Relaxed crystal structures

ScV2O6 (Pnc2), relaxed in r2SCAN+U:
{"group": "Pnc2", "cell": {"a": 4.942, "b": 13.875, "c": 5.329}, "sites": [["Sc", "2a", 0, 0, 0], ["Sc", "2b", 0.5, 0, 0.4931], ["V", "4c", 0.0829, 0.164, 0.5651], ["V", "4c", 0.4087, 0.666, 0.435], ["O", "4c", 0.0995, 0.7358, 0.3765], ["O", "4c", 0.1717, 0.0836, 0.3381], ["O", "4c", 0.2231, 0.5873, 0.1772], ["O", "4c", 0.2881, 0.0932, 0.8169], ["O", "4c", 0.3225, 0.5849, 0.657], ["O", "4c", 0.4054, 0.2465, 0.5902]]}

V3BO6 (Pnma), relaxed in r2SCAN+U:
{"group": "Pnma", "cell": {"a": 10.179, "b": 8.575, "c": 4.427}, "sites": [["V", "4c", 0.0913, 0.25, 0.0347], ["V", "8d", 0.1295, 0.5693, 0.526], ["B", "4c", 0.2786, 0.25, 0.5952], ["O", "4c", 0.2752, 0.25, 0.273], ["O", "4c", 0.4128, 0.25, 0.7316], ["O", "8d", 0.0311, 0.0828, 0.2696], ["O", "8d", 0.2126, 0.1104, 0.7384]]}

CaV3O6 (P21/c), relaxed in r2SCAN+U:
{"group": "P2_1/c", "cell": {"a": 8.909, "b": 10.668, "c": 10.833, "beta": 122.89}, "sites": [["Ca", "4e", 0.5653, 0.6531, 0.7542], ["Ca", "4e", 0.937, 0.6552, 0.7542], ["V", "4e", 0.362, 0.1004, 0.4154], ["V", "4e", 0.6983, 0.1083, 0.421], ["V", "4e", 0.0282, 0.1054, 0.4169], ["V", "4e", 0.3672, 0.6141, 0.4266], ["V", "4e", 0.7095, 0.6088, 0.4308], ["V", "4e", 0.0444, 0.6134, 0.4476], ["O", "4e", 0.2208, 0.1626, 0.2067], ["O", "4e", 0.562, 0.1456, 0.2173], ["O", "4e", 0.906, 0.1431, 0.2175], ["O", "4e", 0.1579, 0.4761, 0.1157], ["O", "4e", 0.4876, 0.4846, 0.112], ["O", "4e", 0.8258, 0.4776, 0.1062], ["O", "4e", 0.4277, 0.7796, 0.5294], ["O", "4e", 0.7616, 0.786, 0.519], ["O", "4e", 0.0913, 0.7927, 0.5144], ["O", "4e", 0.3642, 0.4259, 0.4225], ["O", "4e", 0.7036, 0.4276, 0.4276], ["O", "4e", 0.0276, 0.4252, 0.422]]}

NiV9O15 (P-1), relaxed in r2SCAN+U:
{"group": "P-1", "cell": {"a": 7.411, "b": 8.69, "c": 8.937, "alpha": 80.84, "beta": 71.94, "gamma": 66.97}, "sites": [["Ni", "2i", 0.1673, 0.2418, 0.2193], ["V", "2i", 0.0334, 0.1595, 0.9787], ["V", "2i", 0.0636, 0.038, 0.6173], ["V", "2i", 0.1307, 0.3594, 0.5754], ["V", "2i", 0.2299, 0.5605, 0.1807], ["V", "2i", 0.2673, 0.4435, 0.8217], ["V", "2i", 0.3287, 0.7615, 0.7816], ["V", "2i", 0.37, 0.6408, 0.4215], ["V", "2i", 0.4313, 0.9611, 0.3773], ["V", "2i", 0.4765, 0.8387, 0.0157], ["O", "2i", 0.0729, 0.3411, 0.8195], ["O", "2i", 0.0839, 0.9889, 0.8366], ["O", "2i", 0.0951, 0.6773, 0.8431], ["O", "2i", 0.1091, 0.4216, 0.3621], ["O", "2i", 0.1108, 0.7273, 0.3643], ["O", "2i", 0.1272, 0.0578, 0.3774], ["O", "2i", 0.272, 0.7382, 0.0235], ["O", "2i", 0.292, 0.0732, 0.0309], ["O", "2i", 0.2948, 0.3866, 0.0335], ["O", "2i", 0.3098, 0.1201, 0.5608], ["O", "2i", 0.3102, 0.8169, 0.5639], ["O", "2i", 0.3282, 0.462, 0.5773], ["O", "2i", 0.4788, 0.1374, 0.2236], ["O", "2i", 0.4835, 0.4786, 0.2411], ["O", "2i", 0.4885, 0.7839, 0.24]]}
